Relaxed structures: P63/mmc SrCuAs(10-10) on Pm-3m SrTiO3(100)

2 cells of SrCuAs(10-10) on 5 of SrTiO3(100), with [0001] along [012]; the film is strained by +2.8% and +2.5% in the plane and −1.1% along its normal. The learned potential PET-MAD placed the film on the substrate, for up to three pairs of terminations. DFT then relaxed up to 6 Å on each side of the interface, with the rest of the substrate held and the rest of the film rigid, and the same atoms of each slab alone.

The interface (24 As, 24 Cu, 75 O, 49 Sr and 25 Ti atoms), relaxed in r2SCAN+rVV10:
197
Lattice="3.902 7.804 0 -7.804 3.902 0 0 0 56" pbc="T T F"
O -1.954 1.948 7.404
O -5.856 5.85 7.404
O -1.954 5.85 7.404
O 1.948 5.85 7.404
O -1.954 9.752 7.404
Sr -7.8 3.904 7.613
Sr -3.898 3.904 7.613
Sr 0.004 3.904 7.613
Sr -3.898 7.806 7.613
Sr 0.004 7.806 7.613
Ti -1.95 1.952 9.305
O -5.854 3.9 9.349
O -1.952 3.9 9.349
O 1.95 3.9 9.349
Ti -5.852 5.854 9.305
Ti -1.95 5.854 9.305
Ti 1.952 5.854 9.305
O -1.952 7.802 9.349
O 1.95 7.802 9.349
Ti -1.95 9.756 9.305
O -0.001 1.949 9.351
O -3.903 5.851 9.351
O -0.001 5.851 9.351
O -3.903 9.753 9.351
O -0.001 9.753 9.351
O -1.952 1.949 11.316
O -5.854 5.851 11.316
O -1.952 5.851 11.316
O 1.95 5.851 11.316
O -1.952 9.753 11.316
Sr -7.802 3.903 11.358
Sr -3.9 3.903 11.358
Sr 0.002 3.903 11.358
Sr -3.9 7.805 11.358
Sr 0.002 7.805 11.358
O -3.902 1.951 13.251
Ti -1.951 1.951 13.251
O 0 1.951 13.251
O -5.853 3.902 13.251
O -1.951 3.902 13.251
O 1.951 3.902 13.251
Ti -5.853 5.853 13.251
O -3.902 5.853 13.251
Ti -1.951 5.853 13.251
O 0 5.853 13.251
Ti 1.951 5.853 13.251
O -1.951 7.804 13.251
O 1.951 7.804 13.251
O -3.902 9.755 13.251
Ti -1.951 9.755 13.251
Sr 0 0 15.202
O -1.951 1.951 15.202
Sr -3.902 3.902 15.202
Sr 0 3.902 15.202
O -5.853 5.853 15.202
O -1.951 5.853 15.202
O 1.951 5.853 15.202
Sr -3.902 7.804 15.202
Sr 0 7.804 15.202
O -1.951 9.755 15.202
O -3.902 1.951 17.153
Ti -1.951 1.951 17.153
O 0 1.951 17.153
O -5.853 3.902 17.153
O -1.951 3.902 17.153
O 1.951 3.902 17.153
Ti -5.853 5.853 17.153
O -3.902 5.853 17.153
Ti -1.951 5.853 17.153
O 0 5.853 17.153
Ti 1.951 5.853 17.153
O -1.951 7.804 17.153
O 1.951 7.804 17.153
O -3.902 9.755 17.153
Ti -1.951 9.755 17.153
Sr 0 0 19.104
O -1.951 1.951 19.104
Sr -3.902 3.902 19.104
Sr 0 3.902 19.104
O -5.853 5.853 19.104
O -1.951 5.853 19.104
O 1.951 5.853 19.104
Sr -3.902 7.804 19.104
Sr 0 7.804 19.104
O -1.951 9.755 19.104
O -5.851 3.892 20.915
Ti -5.865 5.825 21.025
O 0.018 5.824 21.019
Ti -1.932 5.866 21.05
Ti 1.937 5.854 21.02
O 1.95 7.798 20.992
O -3.906 9.734 21.041
Ti -1.952 9.782 20.98
Ti -1.983 1.927 21.063
O -0.002 1.962 21.058
O -1.978 3.901 21.096
O -3.884 5.875 21.112
O -1.927 7.824 21.103
O -0.022 9.758 21.08
O -5.849 7.79 21.168
Sr -0.094 3.853 22.893
Sr -3.848 7.796 22.9
Sr 3.824 7.807 22.896
O -1.983 1.826 23.024
Sr -3.859 3.928 22.97
O -5.873 5.48 22.985
O -2.054 9.992 23.034
O -1.765 5.896 23.053
O 1.965 6.06 23.056
Sr 0.017 7.811 23.072
O 1.872 3.788 24.375
O -3.908 5.941 24.725
O -0.067 1.798 24.759
O -3.92 2.054 24.783
Ti -6.063 5.73 24.822
Ti -1.911 9.868 24.829
O -1.723 4.034 24.934
Ti 2.087 5.517 24.861
O -1.94 7.936 24.87
Ti -2.117 6.038 24.982
Ti -1.986 2.217 25.056
O -3.934 9.859 25.089
O -5.792 3.943 25.403
O 0.579 6.417 25.371
Cu -0.233 4.781 26.491
Cu -4.171 6.612 26.576
O -2.038 1.506 26.67
As 1.668 3.684 27.448
As -2.145 5.846 27.613
Sr 0.802 7.383 27.748
Sr -5.294 4.526 28.355
Sr -1.277 2.77 28.55
Sr -3.331 8.653 28.639
As 3.558 7.629 29.72
As -0.39 9.625 29.736
Cu 1.602 3.701 29.83
Cu -2.263 5.682 29.934
Cu 1.579 8.581 30.866
Cu -2.314 10.574 30.937
As -0.328 4.669 30.988
As -4.258 6.623 30.968
Sr 0.612 1.738 32.129
Sr -3.284 3.694 32.133
Sr 2.551 5.698 32.109
Sr -1.288 7.631 32.116
Cu -0.355 4.684 33.367
Cu -4.257 6.635 33.367
As 1.596 8.588 33.367
As -2.305 10.539 33.367
As 1.597 3.709 34.566
As -2.305 5.66 34.566
Cu 3.548 7.61 34.566
Cu -0.354 9.562 34.566
Sr -1.33 2.734 35.783
Sr -5.232 4.685 35.783
Sr 0.622 6.636 35.785
Sr -3.28 8.587 35.785
Cu 1.596 3.708 37.001
Cu -2.306 5.659 37.001
As 3.547 7.612 37.001
As -0.354 9.563 37.001
As -0.354 4.684 38.2
As -4.256 6.635 38.2
Cu 1.597 8.586 38.2
Cu -2.305 10.537 38.2
Sr 0.621 1.759 39.417
Sr -3.281 3.71 39.417
Sr 2.573 5.661 39.419
Sr -1.329 7.612 39.419
Cu -0.355 4.684 40.635
Cu -4.257 6.635 40.635
As 1.596 8.588 40.634
As -2.305 10.539 40.634
As 1.597 3.709 41.834
As -2.305 5.66 41.834
Cu 3.548 7.61 41.833
Cu -0.354 9.562 41.833
Sr -1.33 2.734 43.051
Sr -5.232 4.685 43.051
Sr 0.622 6.636 43.053
Sr -3.28 8.587 43.053
Cu 1.597 3.711 44.264
Cu -2.305 5.662 44.264
As 3.545 7.613 44.263
As -0.357 9.564 44.263
As -0.354 4.684 45.518
As -4.256 6.636 45.518
Cu 1.593 8.589 45.45
Cu -2.308 10.54 45.45
Sr 0.632 1.775 46.599
Sr -3.27 3.726 46.599
Sr 2.562 5.648 46.601
Sr -1.339 7.599 46.601
As 1.591 8.586 47.872
As -2.311 10.537 47.872
Cu 3.543 7.612 48.642
Cu -0.359 9.562 48.642

The strained slab of P63/mmc SrCuAs(10-10) alone (24 As, 24 Cu and 24 Sr atoms), relaxed in r2SCAN+rVV10:
72
Lattice="3.902 7.804 0 -7.804 3.902 0 0 0 35.84" pbc="T T F"
Cu -0.352 4.655 6.873
Cu -4.254 6.606 6.873
As 1.6 3.679 7.641
As -2.302 5.63 7.641
Sr -1.329 2.696 8.9
Sr -5.231 4.647 8.9
Sr 0.629 6.612 8.9
Sr -3.273 8.563 8.9
As 3.552 7.58 10.008
As -0.35 9.531 10.008
Cu 1.601 3.679 10.06
Cu -2.301 5.63 10.06
Cu 1.601 8.556 11.249
Cu -2.301 10.507 11.249
As -0.35 4.654 11.26
As -4.252 6.605 11.26
Sr 0.622 1.719 12.463
Sr -3.281 3.67 12.464
Sr 2.581 5.638 12.464
Sr -1.321 7.588 12.464
Cu -0.349 4.652 13.677
Cu -4.251 6.603 13.677
As 1.602 8.556 13.677
As -2.3 10.507 13.677
As 1.602 3.677 14.877
As -2.3 5.628 14.877
Cu 3.554 7.579 14.876
Cu -0.348 9.53 14.876
Sr -1.325 2.703 16.093
Sr -5.227 4.654 16.093
Sr 0.627 6.605 16.096
Sr -3.275 8.556 16.096
Cu 1.602 3.677 17.311
Cu -2.3 5.628 17.311
As 3.553 7.58 17.311
As -0.349 9.531 17.311
As -0.349 4.653 18.51
As -4.251 6.604 18.51
Cu 1.603 8.554 18.51
Cu -2.299 10.505 18.51
Sr 0.627 1.727 19.727
Sr -3.275 3.678 19.727
Sr 2.578 5.629 19.729
Sr -1.324 7.58 19.729
Cu -0.349 4.652 20.945
Cu -4.251 6.603 20.945
As 1.602 8.556 20.945
As -2.3 10.507 20.945
As 1.602 3.677 22.144
As -2.3 5.628 22.144
Cu 3.554 7.579 22.143
Cu -0.348 9.53 22.143
Sr -1.325 2.703 23.361
Sr -5.227 4.654 23.361
Sr 0.627 6.605 23.363
Sr -3.275 8.556 23.363
Cu 1.603 3.68 24.574
Cu -2.299 5.631 24.574
As 3.551 7.581 24.573
As -0.351 9.532 24.573
As -0.348 4.653 25.828
As -4.25 6.604 25.828
Cu 1.599 8.558 25.76
Cu -2.303 10.509 25.76
Sr 0.638 1.743 26.909
Sr -3.264 3.694 26.909
Sr 2.568 5.616 26.911
Sr -1.334 7.567 26.911
As 1.597 8.555 28.182
As -2.305 10.506 28.182
Cu 3.548 7.58 28.953
Cu -0.354 9.531 28.953

The interface (24 As, 24 Cu, 75 O, 49 Sr and 25 Ti atoms), relaxed in r2SCAN+rVV10:
197
Lattice="3.902 7.804 0 -7.804 3.902 0 0 0 56" pbc="T T F"
O -3.856 1.979 7.141
O 0.046 1.979 7.141
O -5.815 3.936 7.135
O -1.913 3.936 7.135
O -3.856 5.881 7.141
O 0.046 5.881 7.141
O -5.815 7.838 7.135
O -1.913 7.838 7.135
O 1.989 7.838 7.135
O -3.856 9.783 7.141
Ti -2.012 1.905 7.229
Ti -5.914 5.807 7.229
Ti -2.012 5.807 7.229
Ti 1.89 5.807 7.229
Ti -2.012 9.709 7.229
Sr -3.937 3.886 8.969
Sr -0.035 3.886 8.969
Sr -3.937 7.788 8.969
Sr -0.035 7.788 8.969
Sr 3.867 7.788 8.969
O -1.932 1.957 9.069
O -5.834 5.859 9.069
O -1.932 5.859 9.069
O 1.97 5.859 9.069
O -1.932 9.761 9.069
Ti -1.994 1.948 11.037
O -3.88 1.952 11.02
O 0.022 1.952 11.02
O -5.825 3.902 11.02
O -1.923 3.902 11.02
Ti -5.896 5.85 11.037
Ti -1.994 5.85 11.037
Ti 1.908 5.85 11.037
O -3.88 5.854 11.02
O 0.022 5.854 11.02
O -5.825 7.804 11.02
O -1.923 7.804 11.02
O 1.979 7.804 11.02
O -3.88 9.755 11.02
Ti -1.994 9.752 11.037
Sr 0 0 12.959
O -1.951 1.951 12.959
Sr -3.902 3.902 12.959
Sr 0 3.902 12.959
O -5.853 5.853 12.959
O -1.951 5.853 12.959
O 1.951 5.853 12.959
Sr -3.902 7.804 12.959
Sr 0 7.804 12.959
O -1.951 9.755 12.959
O -3.902 1.951 14.91
Ti -1.951 1.951 14.91
O 0 1.951 14.91
O -5.853 3.902 14.91
O -1.951 3.902 14.91
O 1.951 3.902 14.91
Ti -5.853 5.853 14.91
O -3.902 5.853 14.91
Ti -1.951 5.853 14.91
O 0 5.853 14.91
Ti 1.951 5.853 14.91
O -1.951 7.804 14.91
O 1.951 7.804 14.91
O -3.902 9.755 14.91
Ti -1.951 9.755 14.91
Sr 0 0 16.861
O -1.951 1.951 16.861
Sr -3.902 3.902 16.861
Sr 0 3.902 16.861
O -5.853 5.853 16.861
O -1.951 5.853 16.861
O 1.951 5.853 16.861
Sr -3.902 7.804 16.861
Sr 0 7.804 16.861
O -1.951 9.755 16.861
O -3.902 1.951 18.812
Ti -1.951 1.951 18.812
O 0 1.951 18.812
O -5.853 3.902 18.812
O -1.951 3.902 18.812
O 1.951 3.902 18.812
Ti -5.853 5.853 18.812
O -3.902 5.853 18.812
Ti -1.951 5.853 18.812
O 0 5.853 18.812
Ti 1.951 5.853 18.812
O -1.951 7.804 18.812
O 1.951 7.804 18.812
O -3.902 9.755 18.812
Ti -1.951 9.755 18.812
Sr -3.903 3.903 20.714
Sr 0.003 3.928 20.721
O -1.943 5.83 20.735
O 1.952 5.851 20.746
Sr -3.887 7.814 20.718
Sr -0.015 7.797 20.718
O -1.96 9.777 20.735
Sr -3.903 11.681 20.722
O -1.928 1.957 20.776
O -5.875 5.846 20.777
O -1.951 7.803 22.643
O -3.911 1.958 22.685
Ti -1.955 1.963 22.724
O -5.88 3.904 22.733
O -1.924 3.898 22.731
Ti -5.848 5.845 22.727
O -3.892 5.845 22.684
O 0.013 5.857 22.677
O -5.853 7.791 22.733
O 1.951 7.816 22.728
O -3.915 9.749 22.681
O 0.001 1.95 22.808
Ti -1.933 5.857 22.758
Ti 1.952 5.856 22.765
Ti -1.968 9.757 22.761
Sr -3.898 3.904 24.446
Sr 0.061 3.915 24.517
Sr -3.868 7.785 24.46
Sr -0.033 7.825 24.461
Sr 3.838 7.798 24.52
O -1.887 5.93 24.631
O -2.014 9.672 24.632
O -2.059 1.953 24.698
O -5.74 5.845 24.701
O 1.947 5.855 24.659
Cu -2.052 2.611 26.551
Cu -5.747 5.168 26.55
As 0.002 1.933 27.609
As -3.9 3.884 27.597
Sr -1.033 4.803 28.739
Sr -2.862 10.768 28.734
Sr -4.888 6.79 28.894
Sr 0.993 8.779 28.893
As 1.955 5.833 29.907
As -1.947 7.785 29.908
Cu 0.003 1.931 30.02
Cu -3.899 3.883 30.006
As -1.942 2.921 31.202
As -5.855 4.842 31.202
Cu -0.003 6.791 31.157
Cu -3.891 8.778 31.157
Sr 0.982 3.901 32.39
Sr -2.913 5.846 32.391
Sr 2.927 7.764 32.389
Sr -0.983 9.722 32.39
Cu -1.948 2.906 33.605
Cu -5.85 4.857 33.605
As 0.003 6.809 33.605
As -3.899 8.76 33.605
As 0.003 1.931 34.804
As -3.899 3.882 34.804
Cu 1.955 5.832 34.804
Cu -1.947 7.783 34.804
Sr -0.972 4.858 36.023
Sr -4.874 6.809 36.023
Sr 0.978 8.76 36.021
Sr -2.924 10.711 36.021
Cu 0.003 1.93 37.239
Cu -3.899 3.881 37.239
As 1.954 5.834 37.239
As -1.948 7.785 37.239
As -1.948 2.906 38.438
As -5.85 4.857 38.438
Cu 0.004 6.808 38.437
Cu -3.898 8.759 38.437
Sr 0.979 3.882 39.657
Sr -2.923 5.833 39.657
Sr 2.929 7.785 39.655
Sr -0.973 9.736 39.655
Cu -1.948 2.906 40.873
Cu -5.85 4.857 40.873
As 0.003 6.809 40.872
As -3.899 8.76 40.872
As 0.003 1.931 42.072
As -3.899 3.882 42.072
Cu 1.955 5.832 42.071
Cu -1.947 7.783 42.071
Sr -0.972 4.858 43.291
Sr -4.874 6.809 43.291
Sr 0.978 8.76 43.288
Sr -2.924 10.711 43.288
Cu 0.004 1.933 44.502
Cu -3.898 3.884 44.502
As 1.952 5.834 44.501
As -1.95 7.785 44.501
Cu 0 6.811 45.688
Cu -3.902 8.762 45.688
As -1.947 2.906 45.756
As -5.849 4.857 45.756
Sr 0.969 3.869 46.838
Sr -2.933 5.82 46.838
Sr 2.941 7.8 46.837
Sr -0.962 9.751 46.837
As -0.002 6.808 48.109
As -3.904 8.759 48.109
Cu 1.95 5.833 48.88
Cu -1.952 7.784 48.88
